Relaxed surfaces of Y5Ir2O12 (C2/m)

Miller indices refer to the conventional cell with roughly a = 12.4 Å, b = 6.0 Å, c = 7.2 Å, beta = 107.0°. A slab's termination, or an adsorbate's site, needn't be the most stable one. Unless it was free, the lattice is the bulk crystal's, which may come from another functional.

A (100) slab with CO added as an adsorbate (1 C, 8 Ir, 49 O and 20 Y atoms), relaxed in RPBE with the first 50 atoms held:
78
Lattice="7.2978 0 0 0 12.0963 0 0 0 25.9942" pbc="T T F"
Y 0.193 0 7.217
Y 3.534 0 7.203
O 5.513 1.328 7.189
O 5.513 4.721 7.189
Y 0.193 6.048 7.216
Y 3.534 6.048 7.203
O 5.513 7.376 7.189
O 5.513 10.769 7.189
O 1.866 1.406 7.434
O 1.866 4.642 7.434
O 1.866 7.455 7.434
O 1.866 10.69 7.434
Y 1.861 3.024 9.105
O 4.207 3.024 9.137
O 6.816 3.024 9.138
Y 1.861 9.072 9.105
O 4.207 9.072 9.137
O 6.816 9.072 9.138
Ir 5.513 1.539 9.154
Ir 5.513 4.51 9.154
Ir 5.513 7.587 9.154
Ir 5.513 10.558 9.154
O 4.142 0 9.274
O 6.873 0 9.282
O 4.142 6.048 9.274
O 6.873 6.048 9.282
O 1.841 1.519 10.986
O 1.841 4.53 10.986
O 1.841 7.567 10.986
O 1.841 10.578 10.986
O 5.512 1.437 11.148
O 5.512 4.611 11.148
O 5.512 7.485 11.148
O 5.512 10.659 11.148
Y 3.559 0 11.535
Y 3.559 6.048 11.535
Y 0.1 0 11.623
Y 0.1 6.048 11.623
Y 1.771 3.024 12.721
Y 1.771 9.072 12.721
Y 5.615 3.024 12.805
Y 5.615 9.072 12.805
O 3.66 1.585 13.202
O 3.66 4.463 13.202
O 3.66 7.633 13.202
O 3.66 10.512 13.202
O 0.038 1.505 13.352
O 0.038 4.543 13.351
O 0.038 7.553 13.351
O 0.038 10.591 13.352
O 2.286 3.025 15.056
O 5.043 3.024 15.064
O 2.286 9.073 15.054
O 5.037 9.074 15.069
Y 0.013 -0.001 15.23
O 2.346 0.002 15.214
O 4.976 0.001 15.216
Ir 3.659 1.483 15.193
Ir 3.659 4.567 15.193
Y 0.015 6.045 15.234
O 2.348 6.048 15.215
O 4.977 6.049 15.217
Ir 3.66 7.532 15.191
Ir 3.66 10.616 15.192
O 0.007 1.612 16.914
O 0.01 4.43 16.907
O 0.016 7.655 16.914
O 0.009 10.477 16.899
Y 1.674 3.021 17.121
Y 5.646 3.026 17.135
Y 1.676 9.062 17.116
O 3.653 10.401 17.146
O 3.66 1.701 17.154
O 3.659 4.345 17.152
O 3.658 7.75 17.151
Y 5.648 9.05 17.166
C 5.662 10.711 19.425
O 5.668 11.691 20.008

A (100) slab with CO added as an adsorbate (1 C, 8 Ir, 49 O and 20 Y atoms, net moment 0.1 μB), relaxed in RPBE with the first 50 atoms held:
78
Lattice="7.2978 0 0 0 12.0963 0 0 0 25.9942" pbc="T T F"
Y 0.193 0 7.217
Y 3.534 0 7.203
O 5.513 1.328 7.189
O 5.513 4.721 7.189
Y 0.193 6.048 7.216
Y 3.534 6.048 7.203
O 5.513 7.376 7.189
O 5.513 10.769 7.189
O 1.866 1.406 7.434
O 1.866 4.642 7.434
O 1.866 7.455 7.434
O 1.866 10.69 7.434
Y 1.861 3.024 9.105
O 4.207 3.024 9.137
O 6.816 3.024 9.138
Y 1.861 9.072 9.105
O 4.207 9.072 9.137
O 6.816 9.072 9.138
Ir 5.513 1.539 9.154
Ir 5.513 4.51 9.154
Ir 5.513 7.587 9.154
Ir 5.513 10.558 9.154
O 4.142 0 9.274
O 6.873 0 9.282
O 4.142 6.048 9.274
O 6.873 6.048 9.282
O 1.841 1.519 10.986
O 1.841 4.53 10.986
O 1.841 7.567 10.986
O 1.841 10.578 10.986
O 5.512 1.437 11.148
O 5.512 4.611 11.148
O 5.512 7.485 11.148
O 5.512 10.659 11.148
Y 3.559 0 11.535
Y 3.559 6.048 11.535
Y 0.1 0 11.623
Y 0.1 6.048 11.623
Y 1.771 3.024 12.721
Y 1.771 9.072 12.721
Y 5.615 3.024 12.805
Y 5.615 9.072 12.805
O 3.66 1.585 13.202
O 3.66 4.463 13.202
O 3.66 7.633 13.202
O 3.66 10.512 13.202
O 0.038 1.505 13.352
O 0.038 4.543 13.351
O 0.038 7.553 13.351
O 0.038 10.591 13.352
Y 0.017 0.085 15.145
O 2.283 3.017 15.06
O 5.047 3.021 15.065
O 2.293 9.071 15.109
O 5.044 9.072 15.095
Ir 3.661 1.475 15.196
Ir 3.657 4.557 15.19
O 2.347 6.03 15.205
O 4.976 6.038 15.206
Y 0.017 6.054 15.241
Ir 3.656 7.524 15.18
Ir 3.662 10.602 15.196
O 2.344 12.083 15.208
O 4.987 12.087 15.203
O 0.012 1.609 16.84
O 0.021 7.685 16.839
O 0.012 4.42 16.926
Y 1.676 3.004 17.136
Y 5.649 3.004 17.145
O 3.666 4.337 17.134
O 3.673 10.352 17.111
O 0.03 10.581 17.053
O 3.66 1.705 17.153
O 3.644 7.642 17.213
Y 1.807 8.904 17.295
Y 5.518 8.873 17.26
C 7.127 10.322 18.397
O 0.895 10.161 19.073

A (100) slab with CO added as an adsorbate (1 C, 8 Ir, 49 O and 20 Y atoms, net moment 3 μB), relaxed in RPBE with the first 50 atoms held:
78
Lattice="7.2978 0 0 0 12.0963 0 0 0 25.9942" pbc="T T F"
Y 0.193 0 7.217
Y 3.534 0 7.203
O 5.513 1.328 7.189
O 5.513 4.721 7.189
Y 0.193 6.048 7.216
Y 3.534 6.048 7.203
O 5.513 7.376 7.189
O 5.513 10.769 7.189
O 1.866 1.406 7.434
O 1.866 4.642 7.434
O 1.866 7.455 7.434
O 1.866 10.69 7.434
Y 1.861 3.024 9.105
O 4.207 3.024 9.137
O 6.816 3.024 9.138
Y 1.861 9.072 9.105
O 4.207 9.072 9.137
O 6.816 9.072 9.138
Ir 5.513 1.539 9.154
Ir 5.513 4.51 9.154
Ir 5.513 7.587 9.154
Ir 5.513 10.558 9.154
O 4.142 0 9.274
O 6.873 0 9.282
O 4.142 6.048 9.274
O 6.873 6.048 9.282
O 1.841 1.519 10.986
O 1.841 4.53 10.986
O 1.841 7.567 10.986
O 1.841 10.578 10.986
O 5.512 1.437 11.148
O 5.512 4.611 11.148
O 5.512 7.485 11.148
O 5.512 10.659 11.148
Y 3.559 0 11.535
Y 3.559 6.048 11.535
Y 0.1 0 11.623
Y 0.1 6.048 11.623
Y 1.771 3.024 12.721
Y 1.771 9.072 12.721
Y 5.615 3.024 12.805
Y 5.615 9.072 12.805
O 3.66 1.585 13.202
O 3.66 4.463 13.202
O 3.66 7.633 13.202
O 3.66 10.512 13.202
O 0.038 1.505 13.352
O 0.038 4.543 13.351
O 0.038 7.553 13.351
O 0.038 10.591 13.352
O 2.328 2.925 15.076
O 5.013 2.926 15.081
O 2.328 9.171 15.076
O 5.013 9.171 15.081
Y 0.019 0 15.229
O 2.226 0 15.156
O 5.108 0 15.153
Ir 3.665 1.366 15.17
Ir 3.664 4.515 15.216
Y 0.019 6.048 15.204
Ir 3.664 7.581 15.216
Ir 3.665 10.731 15.17
O 2.409 6.048 15.298
O 4.916 6.048 15.296
O 0.016 1.605 16.943
O 0.012 4.41 16.866
O 0.012 7.686 16.866
O 0.016 10.491 16.943
Y 1.66 3.025 17.129
Y 5.666 3.02 17.144
Y 1.659 9.07 17.129
Y 5.666 9.076 17.144
O 3.664 4.102 17.23
O 3.664 7.995 17.23
O 3.683 1.172 17.346
O 3.684 10.925 17.346
C 3.719 0 18.028
O 3.78 0.001 19.259

A (11-2) slab (16 Ir, 96 O and 40 Y atoms), relaxed in r2SCAN+rVV10:
152
Lattice="11.9355 0 0 -0.2921 13.6291 0 0 0 26.7136" pbc="T T F"
O 0.98 6.2 7.639
O 0.834 13.015 7.639
O 1.763 3.56 7.84
O 1.617 10.374 7.84
O 3.817 0.057 7.865
O 3.67 6.872 7.865
Ir 2.665 5.243 7.958
Ir 2.519 12.057 7.958
O 7.684 0.233 8.245
O 9.449 3.414 8.183
O 4.354 4.25 8.174
O 7.538 7.047 8.244
O 9.303 10.229 8.182
O 4.207 11.065 8.174
Y 11.55 2.905 8.753
Y 9.082 5.544 8.821
Y 11.404 9.719 8.753
Y 8.936 12.358 8.821
Y 3.469 2.259 8.852
Y 7.574 2.372 8.871
Y 5.613 6.118 8.886
Y 3.323 9.074 8.852
Y 7.427 9.187 8.871
Y 5.467 12.933 8.886
O 10.763 0.687 9.052
O 10.616 7.501 9.051
Ir 0.418 6.557 9.417
Ir 0.272 13.372 9.417
O 1.42 1.499 9.549
O 5.494 1.541 9.537
O 1.274 8.314 9.549
O 5.348 8.355 9.536
O 7.21 4.573 9.567
O 11.293 4.92 9.578
O 7.064 11.387 9.567
O 11.147 11.734 9.578
O 2.105 5.588 9.751
O 1.959 12.403 9.751
O 8.544 1.894 10.741
O 8.398 8.709 10.741
Ir 10.225 0.965 11.015
O 11.25 2.658 10.99
O 3.314 2.826 11.039
O 5.031 5.914 11.049
O 9.163 6.022 11.014
Ir 10.079 7.78 11.015
O 11.104 9.473 10.991
O 3.168 9.641 11.039
O 4.885 12.728 11.049
O 9.017 12.836 11.014
O 0.006 0.022 11.381
O -0.14 6.837 11.381
Y 4.907 1.275 11.747
Y 4.761 8.089 11.747
Y 3.071 4.986 11.844
Y 7.153 5.27 11.767
Y 2.925 11.8 11.844
Y 7.007 12.085 11.767
Y 1.367 1.894 11.875
Y 10.942 4.729 11.929
Y 1.221 8.708 11.875
Y 10.796 11.544 11.929
O 6.307 3.154 12.2
O 6.161 9.969 12.2
O 2.956 0.35 12.542
O 2.81 7.165 12.542
O 6.965 0.55 12.618
Ir 8.031 2.192 12.602
O 1.11 4.061 12.605
O 6.819 7.364 12.618
Ir 7.885 9.006 12.602
O 0.964 10.876 12.605
O 8.917 3.93 12.661
O 8.771 10.745 12.661
O 9.705 1.237 12.929
O 9.559 8.052 12.929
O 4.08 4.419 13.785
O 3.934 11.233 13.785
O 0.74 1.595 14.109
O 4.869 1.726 14.053
Ir 5.755 3.464 14.112
O 6.821 5.107 14.095
O 0.594 8.41 14.109
O 4.723 8.54 14.053
Ir 5.609 10.279 14.112
O 6.675 11.921 14.095
O 10.829 5.306 14.171
O 10.683 12.121 14.171
O 7.478 2.502 14.513
O 7.332 9.316 14.513
Y 2.844 0.927 14.785
Y 0.483 3.763 14.839
Y 2.698 7.741 14.785
Y 0.337 10.577 14.839
Y 6.633 0.386 14.946
Y 10.715 0.67 14.869
Y 6.487 7.2 14.946
Y 10.568 7.485 14.869
Y 8.878 4.381 14.966
Y 8.732 11.196 14.966
O 1.843 5.634 15.333
O 1.697 12.449 15.333
O 10.472 2.83 15.675
O 2.535 2.998 15.723
Ir 3.56 4.691 15.699
O 4.476 6.449 15.7
O 8.608 6.557 15.665
O 10.326 9.644 15.675
O 2.389 9.812 15.723
Ir 3.414 11.505 15.699
O 4.33 13.263 15.7
O 8.462 13.371 15.665
O 5.241 3.762 15.973
O 5.095 10.576 15.973
O 11.681 0.068 16.963
O 11.534 6.882 16.963
O 2.493 0.736 17.136
O 6.575 1.083 17.147
O 2.346 7.551 17.136
O 6.429 7.898 17.147
O 8.291 4.115 17.177
O 0.43 4.157 17.165
O 8.145 10.93 17.177
O 0.284 10.971 17.165
Ir 1.285 5.913 17.297
Ir 1.139 12.728 17.297
O 3.023 4.97 17.662
O 2.877 11.784 17.662
Y 6.212 3.284 17.843
Y 8.027 6.352 17.828
Y 6.066 10.099 17.843
Y 7.881 13.167 17.828
Y 4.703 0.112 17.892
Y 10.316 3.397 17.861
Y 4.557 6.927 17.892
Y 10.171 10.211 17.861
Y 2.236 2.751 17.961
Y 2.09 9.566 17.961
O 9.432 1.406 18.54
O 4.337 2.242 18.531
O 6.101 5.423 18.469
O 9.286 8.22 18.54
O 4.191 9.056 18.531
O 5.955 12.238 18.469
Ir 11.121 0.413 18.756
O 9.969 5.599 18.848
Ir 10.975 7.228 18.756
O 9.823 12.414 18.848
O 0.087 2.097 18.874
O -0.059 8.911 18.874
O 0.723 6.27 19.074
O 0.577 13.085 19.074

A (310) slab (16 Ir, 96 O and 40 Y atoms), relaxed in r2SCAN+rVV10:
152
Lattice="10.8178 0 0 2.3888 14.1205 0 0 0 28.3618" pbc="T T F"
O 7.508 2.689 6.688
O 8.703 9.75 6.688
Ir 6.828 2.64 8.235
Ir 8.023 9.701 8.235
O 3.02 3.123 8.529
O 4.214 10.183 8.529
O 10.168 1.888 8.637
O 10.792 5.466 8.593
O 11.363 8.949 8.637
O 11.986 12.526 8.593
O 3.787 6.641 8.734
O 4.981 13.701 8.734
O 5.335 1.519 9.11
O 5.688 3.976 9.106
Y 2.084 5.222 9.124
O 6.529 8.579 9.11
O 6.882 11.037 9.106
Y 3.278 12.282 9.124
Y 1.42 1.451 9.158
Y 2.614 8.512 9.158
Y 5.916 6.343 9.435
Y 7.11 13.403 9.435
Y 9.546 3.871 9.477
Y 10.741 10.931 9.477
Y 8.975 0.264 9.59
Y 10.169 7.325 9.59
O 7.745 2.285 9.921
O 8.146 5.909 9.885
O 8.939 9.345 9.921
O 9.341 12.97 9.885
Ir 4.273 2.926 9.951
Ir 5.468 9.986 9.951
O 0.858 3.498 10.183
O 2.053 10.558 10.183
O 1.477 6.989 10.407
O 2.671 14.049 10.407
O 2.869 1.823 10.932
O 3.305 4.429 10.922
O 4.063 8.883 10.932
O 4.5 11.489 10.922
O 5.804 6.313 11.568
O 6.998 13.373 11.568
O 5.26 2.764 11.662
O 6.454 9.824 11.662
O 8.623 0.369 11.849
Ir 1.853 3.329 11.8
O 9.113 3.916 11.756
O 9.817 7.429 11.849
Ir 3.047 10.389 11.8
O 10.308 10.977 11.756
Y 7.408 2.294 12.214
Y 8.047 5.994 12.159
Y 8.602 9.354 12.214
Y 9.241 13.054 12.159
Y 10.786 0.01 12.626
O 0.433 2.247 12.636
O 0.867 4.79 12.642
Y 11.981 7.07 12.626
O 1.628 9.307 12.636
O 2.061 11.85 12.642
Y 4.596 4.776 12.8
Y 5.79 11.837 12.8
Y 3.995 1.079 12.869
Y 5.19 8.14 12.869
O 3.387 6.717 13.222
O 4.581 13.778 13.222
O 3.007 3.113 13.342
O 6.791 4.329 13.274
O 4.201 10.173 13.342
O 7.985 11.389 13.274
O 6.175 0.771 13.432
Ir 10.208 3.726 13.377
O 7.37 7.831 13.432
Ir 11.403 10.786 13.377
O 8.733 2.62 14.181
O 9.205 5.267 14.181
O 9.928 9.68 14.181
O 10.399 12.328 14.181
O 10.568 0.056 14.929
O 11.762 7.116 14.929
Ir 7.729 4.161 14.985
O 4.113 4.774 15.02
Ir 8.924 11.222 14.985
O 5.308 11.835 15.02
O 3.734 1.17 15.14
O 11.147 3.558 15.087
O 4.928 8.23 15.14
O 12.342 10.618 15.087
Y 3.125 6.808 15.493
Y 4.319 13.868 15.493
Y 2.524 3.111 15.562
Y 3.719 10.171 15.562
Y 5.957 0.817 15.736
O 6.254 3.097 15.72
O 6.687 5.64 15.726
Y 7.152 7.877 15.736
O 7.448 10.158 15.72
O 7.881 12.7 15.726
Y 10.53 5.593 16.148
Y 11.724 12.653 16.148
Y 9.891 1.893 16.203
Y 11.086 8.953 16.203
O 8.121 0.458 16.512
O 9.315 7.518 16.512
O 8.824 3.971 16.606
Ir 5.267 4.558 16.562
O 10.019 11.031 16.606
Ir 6.462 11.618 16.562
O 1.86 5.123 16.7
O 3.055 12.184 16.7
O 1.316 1.574 16.794
O 2.511 8.634 16.794
O 3.815 3.458 17.44
O 4.251 6.064 17.429
O 5.009 10.519 17.44
O 5.445 13.125 17.429
O 5.643 0.898 17.955
O 6.838 7.958 17.955
O 6.262 4.389 18.179
O 7.456 11.449 18.179
Ir 2.847 4.961 18.411
O 10.193 5.602 18.441
Ir 4.041 12.021 18.411
O 11.388 12.662 18.441
O 9.791 1.978 18.477
O 10.986 9.038 18.477
Y 7.769 0.562 18.772
Y 8.963 7.623 18.771
Y 1.205 1.544 18.926
Y 8.392 4.016 18.885
Y 2.399 8.604 18.926
Y 9.586 11.076 18.885
Y 5.036 2.665 19.237
Y 5.7 6.436 19.204
Y 6.231 9.725 19.237
Y 6.895 13.496 19.204
O 1.432 3.911 19.256
O 1.785 6.368 19.252
O 2.627 10.971 19.255
O 2.98 13.429 19.252
O 3.333 1.246 19.628
O 4.528 8.307 19.628
O 7.77 5.999 19.725
O 8.964 13.059 19.725
O 7.146 2.421 19.768
O 4.1 4.764 19.833
O 8.341 9.481 19.768
O 5.294 11.824 19.833
Ir 11.11 5.247 20.126
Ir 12.304 12.307 20.126
O 10.43 5.198 21.674
O 11.624 12.258 21.674

A (310) slab (16 Ir, 96 O and 40 Y atoms), relaxed in r2SCAN+rVV10:
152
Lattice="10.8178 0 0 2.3888 14.1205 0 0 0 28.3618" pbc="T T F"
O 7.608 2.957 6.914
O 8.802 10.018 6.914
Ir 6.785 2.811 8.381
Ir 7.98 9.872 8.381
O 2.911 3.133 8.49
O 4.106 10.193 8.49
O 10.145 1.877 8.646
O 10.805 5.449 8.577
O 11.34 8.937 8.647
O 12 12.509 8.577
O 3.788 6.656 8.723
O 4.982 13.716 8.723
O 5.499 4.095 8.902
O 6.694 11.155 8.902
O 5.288 1.568 9.009
O 6.482 8.628 9.009
Y 1.413 1.464 9.145
Y 2.104 5.212 9.104
Y 2.608 8.524 9.145
Y 3.298 12.272 9.104
Y 5.903 6.408 9.43
Y 7.097 13.468 9.431
Y 9.581 3.875 9.487
Y 10.775 10.935 9.487
Y 9.003 0.222 9.599
Y 10.197 7.282 9.599
O 7.72 2.188 9.872
Ir 4.218 2.927 9.913
O 8.132 5.9 9.857
O 8.915 9.248 9.872
Ir 5.413 9.987 9.913
O 9.326 12.96 9.857
O 0.852 3.486 10.191
O 2.047 10.547 10.191
O 1.479 6.974 10.407
O 2.673 14.034 10.407
O 2.873 1.807 10.927
O 3.281 4.409 10.919
O 4.068 8.867 10.927
O 4.476 11.469 10.919
O 5.3 2.781 11.596
O 5.805 6.318 11.554
O 6.494 9.841 11.596
O 6.999 13.378 11.555
O 9.088 3.899 11.711
O 10.282 10.96 11.711
O 8.617 0.369 11.842
Ir 1.847 3.31 11.806
O 9.811 7.43 11.842
Ir 3.042 10.37 11.806
Y 8.044 5.967 12.155
Y 9.238 13.027 12.155
Y 7.41 2.292 12.27
Y 8.604 9.352 12.27
O 0.43 2.237 12.631
O 0.875 4.782 12.617
Y 11.987 7.047 12.62
O 1.625 9.297 12.632
O 2.069 11.842 12.617
Y 13.182 14.107 12.62
Y 4.603 4.765 12.791
Y 5.797 11.825 12.791
Y 4.001 1.081 12.866
Y 5.196 8.141 12.866
O 3.395 6.717 13.219
O 4.59 13.777 13.219
O 3.023 3.109 13.336
O 6.766 4.33 13.282
O 4.218 10.169 13.336
O 7.96 11.39 13.282
O 6.171 0.764 13.44
Ir 10.202 3.709 13.364
O 7.366 7.824 13.44
Ir 11.396 10.769 13.364
O 8.704 2.626 14.212
O 9.234 5.261 14.15
O 9.899 9.686 14.212
O 10.428 12.321 14.15
O 10.572 0.063 14.922
O 11.767 7.123 14.922
Ir 7.736 4.178 14.998
O 4.097 4.778 15.026
Ir 8.93 11.238 14.998
O 5.291 11.838 15.026
O 3.725 1.17 15.142
O 11.172 3.557 15.08
O 4.919 8.231 15.142
O 12.367 10.618 15.08
Y 3.119 6.806 15.495
Y 4.313 13.867 15.495
Y 2.517 3.122 15.571
Y 3.711 10.182 15.571
Y 5.951 0.84 15.742
O 6.245 3.105 15.745
O 6.69 5.65 15.73
Y 7.145 7.9 15.742
O 7.44 10.166 15.745
O 7.884 12.71 15.73
Y 10.528 5.595 16.091
Y 11.723 12.655 16.091
Y 9.894 1.92 16.207
Y 11.089 8.98 16.207
O 8.127 0.457 16.52
O 9.321 7.518 16.52
Ir 5.273 4.577 16.556
Ir 6.467 11.637 16.556
O 8.85 3.988 16.651
O 10.045 11.048 16.651
O 1.316 1.569 16.807
O 1.82 5.106 16.766
O 2.51 8.629 16.807
O 3.015 12.167 16.766
O 3.839 3.478 17.443
O 4.247 6.08 17.435
O 5.033 10.539 17.443
O 5.441 13.14 17.435
O 5.641 0.913 17.955
O 6.836 7.973 17.955
O 6.268 4.401 18.171
O 7.462 11.461 18.17
Ir 2.902 4.96 18.449
Ir 4.096 12.02 18.449
O 9.806 1.987 18.505
O 10.218 5.699 18.489
O 11 9.048 18.505
O 11.412 12.76 18.489
Y 7.741 0.605 18.763
Y 8.935 7.665 18.763
Y 1.217 1.479 18.931
Y 8.357 4.013 18.875
Y 2.412 8.54 18.931
Y 9.552 11.073 18.875
Y 5.707 6.424 19.217
Y 6.901 13.484 19.217
Y 5.016 2.675 19.258
Y 6.21 9.735 19.258
O 1.832 6.319 19.353
O 3.027 13.379 19.353
O 1.621 3.793 19.46
O 2.815 10.853 19.46
O 3.332 1.231 19.639
O 4.527 8.292 19.639
O 7.793 6.01 19.715
O 8.987 13.07 19.715
O 7.133 2.438 19.785
O 8.327 9.498 19.785
O 4.209 4.754 19.872
O 5.403 11.814 19.872
Ir 11.153 5.076 19.981
Ir 12.347 12.136 19.981
O 10.33 4.93 21.447
O 11.525 11.989 21.448

A (110) slab (8 Ir, 48 O and 20 Y atoms), relaxed in r2SCAN+rVV10:
76
Lattice="8.4796 0 0 -0.5677 11.1014 0 0 0 25.8988" pbc="T T F"
O 5.219 3.82 7.475
O 2.522 7.113 7.451
Y 3.62 5.269 8.044
O 5.475 9.018 8.092
O 4.103 1.187 8.16
O -0.203 6.615 8.161
O 1.999 3.95 8.335
Ir 5.408 2.487 8.748
Ir 1.321 7.605 8.759
Y 4.279 10.242 9.216
Y 0.168 4.671 9.348
Y 6.381 7.666 9.324
Y 2.302 1.982 9.367
O 6.886 3.429 9.736
O 2.534 8.861 9.693
O 4.66 6.113 9.762
O 0.742 0.651 9.928
O 5.936 0.964 10.188
O -0.082 8.405 10.193
O 4.288 2.922 10.293
O 1.52 6.412 10.279
O 3.327 0.388 10.745
O 7.301 5.917 10.748
O 1.075 3.279 10.88
O 5.171 8.816 10.896
Y 7.899 1.743 11.314
Y 0.957 10.188 11.254
Y 5.562 4.651 11.36
Y 3.478 7.397 11.373
Ir 4.641 1.495 11.617
Ir 0.181 7.018 11.624
O 6.009 2.627 12.412
O 3.6 5.308 12.389
O 1.572 8.184 12.383
O 7.576 10.838 12.427
O 4.955 0.087 12.938
Y 1.83 3.835 12.943
O 7.289 7.605 12.91
O 3.315 2.066 12.964
O 0.415 5.65 12.99
Y 5.874 9.419 12.959
O 0.127 2.417 13.475
O 6.131 5.071 13.518
O 4.104 7.947 13.512
O 1.693 10.628 13.49
Ir 3.63 0.658 14.285
Ir 7.523 6.237 14.277
Y 4.225 5.858 14.529
Y 2.141 8.604 14.541
Y 0.372 0.411 14.587
Y 6.746 3.067 14.648
O 2.532 4.439 15.005
O 6.628 9.976 15.021
O 4.944 1.765 15.157
O 0.402 7.338 15.152
O 6.184 6.843 15.621
O 3.415 10.332 15.609
O 2.334 1.189 15.714
O 7.786 4.85 15.708
O 7.529 1.502 15.974
O 3.044 7.142 16.139
O 5.169 4.393 16.208
O 0.817 9.826 16.166
Y 5.969 0.171 16.535
Y 1.322 5.589 16.578
Y 7.535 8.584 16.554
Y 3.425 3.014 16.685
Ir 6.383 5.65 17.142
Ir 2.295 10.768 17.154
O 5.704 9.304 17.566
O 4.168 0.966 17.741
O 7.906 6.64 17.74
O 2.229 4.237 17.81
Y 4.083 7.985 17.857
O 2.485 9.434 18.426
O 5.182 6.141 18.451

A (11-1) slab (8 Ir, 48 O and 20 Y atoms), relaxed in r2SCAN+rVV10:
76
Lattice="6.8153 0 0 2.3339 8.1521 0 0 0 32.0172" pbc="T T F"
O 6.187 1.565 7.576
O 3.464 2.577 7.802
Ir 5.283 3.011 8.038
Y 2.152 4.526 7.96
O 8.234 6.519 8.048
O 4.349 4.992 8.283
O 6.814 4.142 8.463
Y 6.073 6.579 8.687
O 4.499 8.102 8.766
Y 2.349 8.145 9.281
Y 3.007 1.574 9.987
O 4.889 3.128 9.98
O 2.242 3.835 10.019
O 6.981 8.096 10.102
Ir 3.96 4.818 10.329
O 5.711 5.673 10.683
O 2.977 6.432 10.714
O 0.843 1.568 10.756
Y 6.996 3.739 10.933
Y 6.366 7.323 12.156
O 3.316 1.37 12.283
O 3.666 4.579 12.297
O 7.75 5.357 12.361
Ir 2.668 6.211 12.63
O 8.464 7.933 12.936
Y 1.159 1.295 13.036
O 6.389 2.999 12.994
O 4.279 7.223 13.08
Y 4.205 2.917 13.766
O 2.031 2.8 14.527
Y 7.281 4.505 14.491
O 6.531 6.732 14.468
O 2.352 5.984 14.61
Ir 8.161 7.695 14.909
O 0.717 0.431 15.189
O 4.834 1.219 15.187
O 5.117 4.452 15.236
Y 4.438 6.652 15.386
Y 1.43 2.062 16.631
O 2.818 0.132 16.828
O 7.567 4.262 16.781
O 7.85 7.495 16.83
Ir 4.523 1.019 17.108
O 3.517 2.73 17.407
O 6.153 1.982 17.549
Y 5.403 4.209 17.526
O 3.838 5.914 17.489
Y 1.664 5.797 18.251
O 1.59 1.491 18.937
O 6.295 5.715 19.023
Y 4.71 7.42 18.981
O 4.22 0.781 19.081
Ir 3.201 2.503 19.387
O 4.934 3.357 19.656
O 2.202 4.136 19.72
O 2.553 7.344 19.733
Y 6.318 1.391 19.86
Y 5.688 4.975 21.083
O 2.891 2.282 21.303
O 6.973 3.041 21.334
O 5.026 7.146 21.261
Ir 1.908 3.896 21.689
O 5.703 0.618 21.915
O 3.627 4.879 21.998
O 7.795 5.587 22.036
Y 2.861 7.14 22.029
Y 3.52 0.568 22.736
O 1.37 0.612 23.251
Y 6.611 2.135 23.329
O 5.871 4.572 23.553
O 1.52 3.722 23.734
O 4.451 2.195 23.969
Ir 7.401 5.703 23.978
Y 3.717 4.187 24.056
O 2.405 6.137 24.214
O 6.496 7.148 24.441
